Relaxed point defects in YSc3O6 (P21/m)

Each is one defect in a periodic cell, named by the atoms that it adds and removes. Nearby atoms may have rearranged, and its site needn't be the most stable one. Unless it was free, the lattice is the bulk crystal's, which may come from another functional.

One interstitial Cu atom (CuO48Sc24Y8, charge +3), loosely relaxed in r2SCAN:
81
Lattice="-5.9269 0 -8.359 8.6502 -6.3667 0.001 -8.6502 -6.3667 -0.001" pbc="T T T"
Sc -0.119 -5.566 -8.293
Sc -8.771 -2.39 -8.294
O -6.957 -7.167 -8.053
O -7.049 -10.293 -7.988
O 1.552 -7.168 -7.976
O -7.051 -4.034 -7.989
O -2.159 -8.781 -7.534
O -2.158 -5.541 -7.534
O -10.796 -8.584 -7.424
O -10.796 -5.742 -7.421
Cu -9.728 -7.162 -6.806
Y -5.855 -5.595 -6.753
Y -5.856 -8.742 -6.75
Y 2.656 -5.571 -6.733
Y -5.993 -2.4 -6.732
O -4.117 -10.371 -6.467
O -4.1 -7.162 -6.464
O -4.118 -3.955 -6.468
O -4.22 -0.796 -6.42
O -8.543 -8.544 -6.279
O -8.545 -5.78 -6.277
O 0.235 -8.786 -6.226
O 0.237 -5.539 -6.226
Sc -2.857 -8.759 -5.612
Sc -2.86 -5.565 -5.613
Sc -3.051 -11.927 -5.513
Sc -3.051 -2.398 -5.514
O -6.401 -10.279 -5.015
O -6.355 -7.161 -4.967
Sc 0.173 -7.161 -4.975
O 2.257 -7.162 -4.961
Sc -8.508 -3.981 -4.951
O -6.402 -4.041 -5.012
Sc 0.141 -3.979 -4.95
O -1.916 -10.382 -4.677
O -10.57 -7.163 -4.664
Sc -8.391 -7.162 -4.652
O -1.889 -7.162 -4.689
O -1.915 -3.943 -4.678
O -3.974 -8.76 -3.727
O -3.975 -5.563 -3.726
O 4.621 -5.567 -3.669
O -4.03 -2.389 -3.671
O 0.458 -8.799 -3.458
O 0.459 -5.527 -3.462
Sc -6.027 -8.766 -3.443
Sc 2.551 -8.755 -3.442
O -8.185 -5.557 -3.394
Sc -6.027 -5.562 -3.444
Sc 2.552 -5.575 -3.438
O 0.467 -2.403 -3.391
Sc -2.986 -10.354 -2.788
Sc -2.99 -7.162 -2.825
Sc -2.987 -3.968 -2.791
Sc -3.014 -0.796 -2.747
O -6.169 -7.162 -2.184
O 2.451 -7.164 -2.181
O -6.166 -3.988 -2.165
O 2.487 -3.971 -2.164
O -1.706 -8.776 -1.988
O -1.709 -5.548 -1.988
O -1.777 -11.943 -1.91
O -1.774 -2.383 -1.911
Y 0.083 -10.351 -1.658
Y 0.106 -7.154 -1.682
Y 0.088 -3.978 -1.654
Y -8.687 -7.154 -1.58
O -3.745 -10.298 -0.864
O -3.648 -7.161 -0.888
O 4.884 -7.161 -0.86
O -3.746 -4.027 -0.865
O 1.213 -8.781 -0.396
O -7.496 -5.59 -0.366
O 1.212 -5.544 -0.394
O 1.153 -2.361 -0.367
Sc -5.996 -7.162 -0.156
Sc 2.837 -10.342 -0.105
Sc -2.599 -8.797 -0.117
Sc 2.84 -7.162 -0.101
Sc -2.602 -5.525 -0.119
Sc 2.84 -3.976 -0.104

One interstitial Cu atom (CuO108Sc54Y18, charge +1), relaxed in r2SCAN:
181
Lattice="-8.6502 -9.55 -0.001 2.7233 -9.55 -8.358 5.9269 -9.55 8.359" pbc="T T T"
O 1.594 -10.347 -7.994
O -2.168 -15.121 -7.497
Y -5.965 -18.306 -6.733
Y 2.686 -11.93 -6.733
O -4.148 -19.895 -6.442
O -4.149 -16.713 -6.44
O 0.267 -15.116 -6.212
O 0.26 -11.936 -6.21
Sc -2.93 -18.296 -5.597
Sc -2.921 -15.119 -5.591
Sc -2.917 -11.938 -5.594
O 2.278 -13.526 -4.958
O 2.276 -10.344 -4.96
O 2.278 -7.164 -4.958
Sc 0.15 -16.7 -4.939
Sc 0.157 -13.525 -4.936
Sc 0.161 -10.345 -4.935
O -1.926 -19.893 -4.667
O -1.916 -16.71 -4.668
O -1.913 -13.528 -4.669
O -1.913 -10.348 -4.668
O -4.006 -18.301 -3.694
O -4.003 -15.118 -3.695
O 4.646 -15.124 -3.691
O -4.001 -11.938 -3.696
O 4.642 -11.938 -3.694
O 0.434 -21.5 -3.399
O 0.432 -18.29 -3.399
Sc 2.498 -18.235 -3.357
Sc -6.073 -15.12 -3.431
O 0.453 -15.112 -3.409
Sc 2.568 -15.096 -3.437
Sc -6.07 -11.942 -3.427
O 0.454 -11.934 -3.411
Sc 2.568 -11.931 -3.438
O 0.455 -8.752 -3.409
Sc 2.57 -8.747 -3.439
O 0.462 -5.571 -3.405
Sc -3.005 -23.074 -2.767
Sc -3.01 -19.893 -2.77
Sc -3.003 -16.709 -2.769
Sc 5.662 -16.695 -2.755
Sc -2.999 -13.528 -2.767
Sc -2.998 -10.348 -2.769
O 2.429 -19.895 -2.152
O -6.173 -13.532 -2.153
O 2.47 -13.521 -2.159
O 2.472 -10.341 -2.166
O 2.475 -7.16 -2.16
O 2.454 -16.672 -2.128
O -6.169 -10.351 -2.149
O -1.769 -24.676 -1.921
O -1.775 -21.489 -1.918
O -1.774 -18.302 -1.916
O -1.768 -15.118 -1.917
O -1.77 -11.937 -1.921
O -1.77 -8.752 -1.921
O -1.767 -5.568 -1.922
Y 0.027 -23.094 -1.615
Y 0.027 -19.895 -1.62
Y 0.026 -16.697 -1.617
Y 0.043 -13.522 -1.643
Y 0.04 -10.343 -1.639
Y 0.047 -7.16 -1.643
Y 0.058 -3.982 -1.628
O -3.743 -19.897 -0.866
O 4.91 -19.897 -0.859
O -3.744 -16.703 -0.863
O 4.902 -16.718 -0.86
O -3.747 -13.527 -0.859
O 4.903 -13.542 -0.863
O -3.748 -10.345 -0.859
O -3.747 -7.16 -0.859
O 1.139 -24.679 -0.36
O 1.139 -21.493 -0.371
O 1.141 -18.298 -0.369
O 1.14 -15.108 -0.358
O -7.492 -11.943 -0.364
O 1.143 -11.939 -0.381
O 1.144 -8.746 -0.383
O 1.152 -5.574 -0.365
Sc 2.816 -23.086 -0.058
Sc 2.813 -19.898 -0.078
Sc 2.817 -16.712 -0.062
Sc -5.822 -13.525 -0.081
Sc 2.816 -13.546 -0.098
Sc -5.817 -10.344 -0.073
Sc 2.835 -10.344 -0.127
Sc -5.827 -7.162 -0.076
Sc 2.821 -7.144 -0.099
Sc -2.805 -21.494 0.065
Sc 5.838 -21.492 0.09
Sc -2.804 -18.3 0.065
Sc 5.839 -18.299 0.091
Sc -2.812 -15.118 0.076
Sc 5.838 -15.125 0.08
Sc -2.821 -11.935 0.072
Sc -2.822 -8.753 0.071
Sc -2.812 -5.569 0.077
O -1.141 -23.079 0.37
O -1.14 -19.898 0.376
O -1.134 -16.715 0.375
O 7.513 -16.716 0.366
O -1.136 -13.533 0.364
O -1.137 -10.343 0.359
O -1.134 -7.153 0.36
O -1.129 -3.98 0.366
O 3.767 -11.944 0.809
O 3.769 -8.747 0.811
O 3.754 -21.486 0.854
O 3.754 -18.308 0.854
O -4.889 -15.116 0.858
O 3.758 -15.123 0.86
O -4.891 -11.935 0.859
O -4.892 -8.752 0.858
Y -0.036 -24.678 1.629
Y -0.031 -21.492 1.628
Y -0.031 -18.311 1.628
Y -0.034 -15.126 1.631
Y -0.053 -11.967 1.586
Y -0.054 -8.719 1.585
Y -0.035 -5.558 1.625
O 1.799 -10.343 1.836
O 1.78 -23.079 1.917
O 1.779 -19.897 1.912
O 1.779 -16.714 1.919
O 1.803 -13.519 1.924
O 1.803 -7.171 1.922
O 1.778 -3.98 1.919
O -2.45 -15.121 2.149
O 6.192 -15.125 2.149
O -2.474 -11.942 2.147
O -2.475 -8.746 2.145
O -2.496 -21.496 2.152
O -2.492 -18.3 2.152
O 6.184 -18.305 2.15
Sc 3.136 -12.006 2.708
Sc 3.133 -8.687 2.709
Sc 3.012 -18.313 2.766
Sc 3.009 -15.143 2.768
Sc -5.651 -11.935 2.762
Sc 3.005 -5.55 2.763
O -0.438 -23.078 3.4
Sc -2.544 -19.899 3.427
O -0.439 -19.9 3.398
Sc -2.54 -16.707 3.43
O -0.436 -16.717 3.403
Sc 6.09 -16.714 3.423
Sc -2.569 -13.537 3.421
O -0.446 -13.525 3.418
Sc 6.112 -13.54 3.43
Sc -2.609 -10.343 3.408
O -0.529 -10.34 3.355
O -0.449 -7.164 3.415
O -4.616 -16.685 3.695
O 4.015 -16.72 3.693
O 4.035 -13.556 3.698
O -4.639 -13.523 3.691
Cu 1.339 -10.352 3.722
O 4.035 -10.345 3.671
O 1.925 -18.308 4.663
O 1.925 -15.122 4.669
O 1.937 -11.945 4.705
O 1.935 -8.749 4.702
Sc -0.144 -18.314 4.933
Sc -0.149 -15.147 4.931
O -2.257 -21.489 4.955
O -2.257 -18.31 4.953
O -2.264 -15.128 4.954
Sc -0.225 -12.007 5.003
Sc 2.929 -16.721 5.594
Sc 2.942 -13.548 5.603
Sc 3.048 -10.347 5.665
O -0.247 -16.722 6.209
O -0.265 -13.568 6.232
O 4.188 -11.943 6.453
O 4.186 -8.751 6.451
Y -2.624 -19.899 6.744
Y -2.668 -16.719 6.731
O 2.182 -13.527 7.499
O -1.567 -18.303 7.995

One interstitial Cu atom (CuO108Sc54Y18, charge +2, atomic moments summing to 1 μB), relaxed in r2SCAN:
181
Lattice="-8.6502 -9.55 -0.001 2.7233 -9.55 -8.358 5.9269 -9.55 8.359" pbc="T T T"
O 1.578 -10.343 -7.959
O -2.179 -15.118 -7.503
Y -5.969 -18.293 -6.713
Y 2.682 -11.942 -6.711
O -4.155 -19.896 -6.439
O -4.161 -16.704 -6.439
O 0.255 -15.122 -6.206
O 0.253 -11.94 -6.198
Sc -2.927 -18.299 -5.604
Sc -2.927 -15.114 -5.603
Sc -2.896 -11.938 -5.591
Sc 0.15 -16.713 -4.94
Sc 0.155 -13.533 -4.93
O 2.272 -13.528 -4.946
Sc 0.162 -10.342 -4.938
O 2.271 -10.339 -4.948
O 2.266 -7.144 -4.948
O -1.926 -19.895 -4.675
O -1.926 -16.705 -4.671
O -1.917 -13.531 -4.662
O -1.912 -10.342 -4.655
O -4.016 -18.298 -3.7
O -4.024 -15.109 -3.703
O 4.64 -15.133 -3.698
O -4.008 -11.94 -3.698
O 4.638 -11.942 -3.699
O 0.451 -21.502 -3.417
O 0.453 -18.303 -3.41
Sc 2.552 -18.303 -3.426
Sc -6.097 -15.119 -3.426
O 0.45 -15.121 -3.401
Sc 2.563 -15.12 -3.427
Sc -6.053 -11.951 -3.398
O 0.446 -11.936 -3.401
Sc 2.56 -11.941 -3.427
O 0.445 -8.74 -3.405
Sc 2.559 -8.746 -3.429
O 0.439 -5.54 -3.422
Sc -3.012 -23.096 -2.798
Sc -3.014 -19.892 -2.804
Sc -3.012 -16.689 -2.803
Sc -3.002 -13.528 -2.77
Sc -3.023 -10.343 -2.771
Sc 5.649 -16.708 -2.743
O 2.464 -19.9 -2.151
O 2.462 -16.708 -2.152
O 2.453 -10.341 -2.163
O -6.19 -13.536 -2.144
O 2.469 -13.527 -2.138
O -6.189 -10.344 -2.143
O 2.457 -7.155 -2.144
O -1.747 -21.503 -1.96
O -1.749 -18.285 -1.961
O -1.778 -24.666 -1.914
O -1.782 -15.125 -1.92
O -1.786 -11.936 -1.923
O -1.785 -8.755 -1.925
O -1.775 -5.569 -1.919
Y 0.085 -19.896 -1.65
Y -0.02 -10.344 -1.671
Y 0.058 -23.087 -1.647
Y 0.061 -16.704 -1.648
Y 0.035 -13.529 -1.634
Y 0.033 -7.16 -1.632
Y 0.038 -3.984 -1.615
O -3.695 -19.895 -0.876
O -3.759 -16.732 -0.869
O -3.765 -13.534 -0.864
O 4.897 -13.509 -0.863
O -3.767 -10.345 -0.864
O -3.759 -7.159 -0.862
O 4.902 -19.895 -0.84
O 4.894 -16.706 -0.848
O 1.127 -24.664 -0.364
O 1.159 -21.496 -0.372
O 1.162 -18.294 -0.369
O 1.144 -15.108 -0.364
O -7.514 -11.944 -0.351
O 1.135 -11.918 -0.371
O 1.137 -8.772 -0.371
O 1.146 -5.588 -0.363
Sc 2.816 -23.075 -0.082
Sc -2.667 -21.534 -0.072
Sc 2.833 -19.893 -0.078
Sc -2.669 -18.253 -0.074
Sc 2.815 -16.71 -0.08
Sc -5.842 -13.538 -0.076
Sc 2.819 -13.518 -0.077
Sc -5.829 -10.346 -0.071
Sc 2.659 -10.346 -0.126
Sc -5.838 -7.156 -0.075
Sc 2.814 -7.174 -0.08
Sc 5.831 -21.497 0.095
Sc 5.83 -18.298 0.097
Sc -2.834 -15.112 0.064
Sc 5.82 -15.123 0.081
Sc -2.839 -11.935 0.067
Sc -2.836 -8.753 0.069
Sc -2.822 -5.575 0.084
O -1.083 -19.894 0.332
O -1.145 -23.037 0.372
O -1.141 -16.749 0.367
O 7.497 -16.696 0.38
O -1.155 -13.544 0.358
O -1.166 -10.349 0.35
O -1.149 -7.164 0.358
O -1.142 -3.982 0.374
O -4.907 -15.144 0.844
O 3.757 -21.489 0.86
O 3.757 -18.296 0.861
O 3.743 -15.097 0.85
O -4.904 -11.944 0.851
O 3.742 -11.837 0.91
O 3.743 -8.854 0.909
O -4.904 -8.75 0.852
Y -0.042 -24.659 1.631
Y 0.01 -21.472 1.634
Y 0.009 -18.318 1.633
Y -0.047 -15.128 1.619
Y -0.092 -11.936 1.616
Cu 4.818 -10.345 1.595
Y -0.092 -8.761 1.618
Y -0.049 -5.573 1.627
O 1.772 -23.068 1.922
O 1.784 -19.892 1.919
O 1.776 -16.709 1.922
O 1.763 -13.517 1.909
O 1.704 -10.348 1.936
O 1.766 -7.18 1.909
O 1.774 -3.992 1.92
O -2.569 -21.343 2.127
O -2.567 -18.447 2.125
O -2.484 -15.148 2.138
O -2.48 -11.945 2.14
O -2.479 -8.755 2.143
O 6.177 -18.292 2.161
O 6.168 -15.091 2.15
Sc 3.03 -18.301 2.77
Sc 3.002 -15.126 2.767
Sc 2.876 -11.967 2.838
Sc -5.65 -11.937 2.754
Sc 2.875 -8.728 2.837
Sc 3.001 -5.57 2.757
O -0.487 -23.032 3.386
O -0.433 -19.896 3.43
O -0.486 -16.757 3.379
Sc -2.593 -16.723 3.409
Sc 6.081 -16.699 3.426
Sc -2.574 -13.539 3.409
O -0.46 -13.542 3.389
Sc 6.057 -13.516 3.416
O -0.475 -10.352 3.407
Sc -2.579 -10.349 3.415
O -0.454 -7.167 3.4
Sc -2.474 -19.895 3.688
O -4.66 -16.731 3.687
O 4.011 -16.7 3.694
O -4.647 -13.538 3.682
O 3.99 -13.512 3.69
O 3.998 -10.347 3.68
O 1.92 -18.297 4.661
O 1.912 -15.12 4.661
O 1.905 -11.939 4.701
O 1.907 -8.759 4.703
O -2.286 -15.149 4.926
Sc -0.164 -15.122 4.92
Sc -0.173 -11.94 4.931
O -2.268 -21.495 4.985
O -2.269 -18.293 4.982
Sc -0.127 -18.288 4.96
Sc 2.922 -16.707 5.596
Sc 2.922 -13.543 5.616
Sc 2.933 -10.35 5.633
O -0.262 -16.701 6.209
O -0.271 -13.544 6.196
O 4.155 -11.934 6.455
O 4.154 -8.757 6.456
Y -2.686 -16.708 6.743
Y 5.962 -10.346 6.827
O 2.171 -13.531 7.507
O -1.592 -18.295 8.006

One interstitial Na atom (NaO48Sc24Y8, charge +1), loosely relaxed in r2SCAN:
81
Lattice="-5.9269 0 -8.359 8.6502 -6.3667 0.001 -8.6502 -6.3667 -0.001" pbc="T T T"
Sc -0.14 -5.589 -8.285
Sc -8.791 -2.368 -8.285
O -7.083 -10.341 -8.009
O -7.035 -7.166 -8.013
O 1.516 -7.165 -7.983
O -7.082 -3.987 -8.008
O -2.188 -8.748 -7.501
O -10.922 -5.56 -7.499
O -2.188 -5.576 -7.502
O -2.272 -2.397 -7.498
Na -9.758 -7.161 -6.794
Y -5.957 -8.75 -6.714
Y -5.958 -5.585 -6.714
Y 2.624 -5.575 -6.725
Y -6.025 -2.391 -6.724
O -4.192 -10.322 -6.431
O -4.155 -7.161 -6.431
O -4.194 -4.001 -6.431
O -4.231 -0.794 -6.432
O 0.225 -8.763 -6.211
O -8.363 -8.718 -6.208
O -8.363 -5.605 -6.207
O 0.225 -5.559 -6.211
Sc -3.051 -11.898 -5.57
Sc -2.924 -8.745 -5.589
Sc -2.923 -5.578 -5.589
Sc -3.05 -2.426 -5.57
Sc -8.514 -3.994 -4.955
Sc 0.136 -3.958 -4.955
O -6.401 -10.343 -4.947
O -6.348 -7.16 -4.918
Sc 0.131 -7.16 -4.928
O 2.23 -7.16 -4.948
O -6.401 -3.978 -4.947
Sc -8.395 -7.161 -4.758
O -1.943 -10.362 -4.675
O -10.584 -7.162 -4.729
O -1.943 -3.961 -4.674
O -1.938 -7.162 -4.647
O -4.008 -8.757 -3.68
O -4.009 -5.565 -3.68
O 4.607 -5.571 -3.683
O -4.044 -2.385 -3.685
Sc -6.062 -8.772 -3.405
O 0.428 -8.764 -3.412
Sc 2.526 -8.753 -3.427
O -8.199 -5.581 -3.382
Sc -6.063 -5.554 -3.405
O 0.427 -5.561 -3.413
Sc 2.526 -5.572 -3.426
O 0.452 -2.376 -3.38
Sc -3.006 -10.364 -2.781
Sc -3.007 -3.959 -2.78
Sc -3.018 -0.795 -2.781
Sc -3.036 -7.162 -2.744
O 2.425 -7.162 -2.152
O -6.158 -7.162 -2.147
O -6.204 -3.976 -2.14
O 2.446 -3.98 -2.139
O -1.798 -11.951 -1.931
O -1.772 -8.774 -1.933
O -1.773 -5.55 -1.934
O -1.796 -2.373 -1.93
Y 0.046 -10.344 -1.644
Y -8.681 -7.153 -1.594
Y 0.044 -7.153 -1.64
Y 0.046 -3.973 -1.642
O -3.762 -10.352 -0.871
O 4.857 -7.162 -0.88
O -3.762 -3.972 -0.87
O -3.691 -7.162 -0.789
O 1.13 -8.756 -0.37
O -7.558 -5.585 -0.368
O 1.131 -5.561 -0.368
O 1.09 -2.364 -0.368
Sc 2.796 -10.332 -0.069
Sc -5.969 -7.162 -0.1
Sc 2.788 -7.163 -0.081
Sc 2.796 -3.993 -0.069
Sc -2.698 -8.836 -0.025
Sc -2.697 -5.487 -0.026

One interstitial Al atom (AlO48Sc24Y8, charge +3), loosely relaxed in r2SCAN:
81
Lattice="-5.9269 0 -8.359 8.6502 -6.3667 0.001 -8.6502 -6.3667 -0.001" pbc="T T T"
Sc -0.159 -5.58 -8.274
Sc -8.808 -2.375 -8.274
O -7.032 -10.33 -8.005
O -6.876 -7.165 -8.041
O 1.469 -7.165 -7.981
O -7.033 -3.995 -8.006
O -2.172 -8.776 -7.518
O -2.173 -5.544 -7.517
O -10.923 -5.738 -7.433
O -2.277 -2.216 -7.432
Al -9.847 -7.162 -6.889
Y -5.848 -8.734 -6.747
Y -5.854 -5.599 -6.747
Y 2.592 -5.576 -6.728
Y -6.057 -2.391 -6.728
O -4.157 -10.332 -6.463
O -4.16 -3.989 -6.463
O -4.097 -7.161 -6.445
O -4.343 -0.793 -6.425
O -8.554 -8.538 -6.329
O -8.55 -5.784 -6.33
O 0.194 -8.79 -6.212
O 0.196 -5.532 -6.213
Sc -2.861 -8.745 -5.588
Sc -2.865 -5.577 -5.587
Sc -3.124 -11.89 -5.55
Sc -3.122 -2.435 -5.549
O -10.514 -7.161 -5.084
O -6.42 -10.288 -5
O -6.333 -7.16 -4.959
Sc -8.527 -4.035 -4.989
O -6.421 -4.032 -4.999
Sc 0.123 -3.92 -4.988
Sc 0.132 -7.16 -4.94
O 2.199 -7.16 -4.943
O -1.943 -10.391 -4.678
Sc -8.354 -7.161 -4.741
O -1.942 -3.932 -4.68
O -1.932 -7.161 -4.601
O -3.982 -8.757 -3.698
O -3.983 -5.565 -3.696
O 4.601 -5.581 -3.68
O -4.05 -2.373 -3.682
O 0.436 -8.806 -3.452
O 0.436 -5.517 -3.453
Sc -6.033 -8.759 -3.424
Sc 2.514 -8.766 -3.442
O -8.2 -5.59 -3.403
Sc -6.032 -5.567 -3.424
Sc 2.514 -5.558 -3.442
O 0.452 -2.366 -3.404
Sc -3.004 -10.365 -2.79
Sc -3.003 -3.957 -2.791
Sc -3.047 -7.161 -2.733
Sc 5.531 -7.161 -2.704
O -6.013 -7.162 -2.157
O 2.452 -7.16 -2.188
O -6.171 -3.999 -2.152
O 2.48 -3.958 -2.15
O -1.737 -8.764 -1.987
O -1.737 -5.559 -1.985
O -1.828 -11.971 -1.947
O -1.827 -2.351 -1.948
Y 0.1 -10.344 -1.669
Y 0.101 -7.158 -1.673
Y 0.099 -3.97 -1.67
Y -0.136 -0.79 -1.616
O 4.83 -7.161 -0.859
O -3.737 -10.299 -0.846
O -3.738 -4.022 -0.849
O -3.534 -7.162 -0.524
O 1.21 -8.782 -0.401
O -7.579 -5.614 -0.394
O 1.207 -5.535 -0.401
O 1.07 -2.337 -0.394
Sc 2.851 -10.37 -0.078
Sc -2.513 -8.867 -0.086
Sc -6.156 -7.161 -0.113
Sc 2.796 -7.162 -0.092
Sc -2.52 -5.453 -0.087
Sc 2.85 -3.951 -0.078

One interstitial Al atom (AlO48Sc24Y8, charge +1), loosely relaxed in r2SCAN:
81
Lattice="-5.9269 0 -8.359 8.6502 -6.3667 0.001 -8.6502 -6.3667 -0.001" pbc="T T T"
Sc -8.739 -5.56 -8.274
Sc -0.088 -5.58 -8.271
Sc -8.783 -2.387 -8.29
O -7.092 -3.993 -8.053
O -7.078 -10.311 -7.971
O -7.08 -7.202 -7.972
O 1.559 -7.155 -8.05
O -10.894 -8.753 -7.789
O -2.162 -8.753 -7.5
O -10.772 -5.587 -7.482
O -2.121 -5.554 -7.479
Y -5.985 -2.395 -6.995
Y -5.926 -8.76 -6.76
Y -5.938 -5.562 -6.768
Y 2.712 -5.59 -6.766
O -4.133 -4.118 -6.586
O -4.129 -0.659 -6.582
O -4.147 -10.324 -6.476
O -4.149 -7.184 -6.478
O -8.69 -8.753 -6.234
O 0.294 -8.754 -6.218
O 0.349 -5.634 -6.198
O -8.303 -5.505 -6.2
Sc -2.546 -2.386 -5.841
Sc -2.926 -11.956 -5.603
Sc -2.89 -8.754 -5.588
Sc -2.928 -5.55 -5.604
O -6.388 -10.319 -5.016
O -6.388 -7.185 -5.016
Sc -8.491 -7.136 -4.974
Sc 0.157 -4.002 -4.974
Sc 0.183 -7.195 -4.915
Sc -8.467 -3.944 -4.914
O 2.433 -7.376 -4.787
O -6.218 -3.754 -4.783
O -1.892 -10.343 -4.679
O -1.893 -7.163 -4.682
Al -4.875 -2.379 -4.668
O -10.573 -7.15 -4.647
O -1.923 -3.991 -4.648
O -4.02 -8.752 -3.737
O -4.022 -5.55 -3.72
O 4.629 -5.588 -3.719
Sc -6.1 -8.754 -3.482
O -8.202 -5.559 -3.459
O 0.45 -5.582 -3.458
O 0.443 -2.388 -3.473
Sc -6.08 -5.577 -3.449
Sc 2.57 -5.565 -3.448
O 0.329 -8.753 -3.349
O -4.397 -2.385 -2.991
Sc -3.041 -10.346 -2.799
Sc -3.039 -7.16 -2.8
Sc 2.219 -8.756 -2.698
Sc 5.644 -7.149 -2.736
Sc -3.008 -3.989 -2.738
O -6.205 -7.165 -2.219
O 2.45 -3.975 -2.218
O 2.383 -6.929 -2.003
O -6.27 -4.213 -2.002
O -1.794 -2.388 -1.967
O -1.788 -11.947 -1.94
O -1.839 -8.754 -1.92
O -1.788 -5.56 -1.943
Y -8.626 -7.164 -1.714
Y 0.024 -3.966 -1.715
Y -0.076 -10.411 -1.593
Y -0.074 -7.088 -1.595
O -3.749 -10.398 -0.905
O -3.751 -7.11 -0.907
O 4.897 -7.14 -0.83
O -3.755 -4.001 -0.832
O 1.213 -8.751 -0.541
O 1.105 -2.386 -0.491
O -7.599 -5.61 -0.38
O 1.051 -5.528 -0.383
Sc -5.873 -7.104 -0.165
Sc 2.778 -4.037 -0.164
Sc 2.841 -10.382 -0.008
Sc -2.869 -8.752 -0.001
Sc 2.84 -7.126 -0.009

One interstitial C atom (CO48Sc24Y8, charge +2), loosely relaxed in r2SCAN:
81
Lattice="-5.9269 0 -8.359 8.6502 -6.3667 0.001 -8.6502 -6.3667 -0.001" pbc="T T T"
Sc -8.5 -8.763 -8.263
Sc -8.499 -5.562 -8.263
Sc -0.103 -5.563 -8.259
Sc -8.751 -2.393 -8.26
O -7.021 -10.322 -8.003
O -6.95 -7.162 -8.001
O 1.55 -7.166 -8.005
O -7.02 -4.007 -8.004
C -9.997 -7.162 -7.769
O -2.155 -8.784 -7.501
O -10.74 -8.358 -7.474
O -10.74 -5.964 -7.477
O -2.157 -5.538 -7.5
Y -5.859 -8.771 -6.693
Y -5.858 -5.565 -6.692
Y 2.641 -5.586 -6.716
Y -6.007 -2.382 -6.717
O -4.061 -10.421 -6.477
O -4.063 -3.902 -6.476
O -4.095 -7.162 -6.428
O -4.246 -0.793 -6.419
O -8.273 -8.83 -6.2
O 0.252 -8.753 -6.197
O 0.253 -5.57 -6.197
O -8.274 -5.493 -6.202
Sc -2.859 -8.768 -5.578
Sc -2.859 -5.557 -5.579
Sc -2.974 -11.953 -5.495
Sc -2.975 -2.371 -5.495
Sc -8.485 -7.16 -5.075
O -6.361 -7.161 -4.98
O -6.332 -10.364 -4.949
Sc 0.172 -7.161 -4.921
O 2.256 -7.162 -4.926
Sc -8.48 -3.976 -4.909
O -6.332 -3.957 -4.949
Sc 0.17 -3.978 -4.907
O -1.918 -10.368 -4.643
O -10.562 -7.162 -4.637
O -1.907 -7.162 -4.629
O -1.92 -3.957 -4.644
O -4.007 -8.741 -3.697
O -4.006 -5.583 -3.695
O 4.635 -5.56 -3.678
O -4.015 -2.396 -3.679
O 0.463 -8.753 -3.383
Sc 2.558 -8.758 -3.418
Sc -6.105 -8.749 -3.447
Sc -6.105 -5.578 -3.448
O 0.463 -5.572 -3.381
Sc 2.558 -5.566 -3.42
O -8.224 -5.548 -3.422
O 0.427 -2.411 -3.421
Sc -2.985 -7.163 -2.795
Sc -3.035 -10.32 -2.722
Sc 5.563 -7.162 -2.726
Sc -3.036 -4.003 -2.72
O -6.329 -7.162 -2.2
O 2.51 -7.161 -2.142
O -6.155 -4.001 -2.143
O 2.496 -3.957 -2.142
O -1.827 -11.921 -1.912
O -1.762 -8.721 -1.91
O -1.761 -5.604 -1.91
O -1.828 -2.404 -1.913
Y -8.773 -7.16 -1.779
Y 0.05 -10.34 -1.644
Y 0.112 -7.159 -1.636
Y 0.049 -3.971 -1.646
O -3.946 -7.164 -0.857
O -3.745 -10.257 -0.774
O 4.886 -7.162 -0.82
O -3.745 -4.068 -0.774
O 1.222 -8.785 -0.363
O -7.563 -5.58 -0.38
O 1.224 -5.532 -0.363
O 1.09 -2.375 -0.377
Sc -6.283 -7.161 -0.168
Sc 2.837 -10.336 -0.102
Sc 2.843 -7.163 -0.061
Sc 2.834 -3.985 -0.101
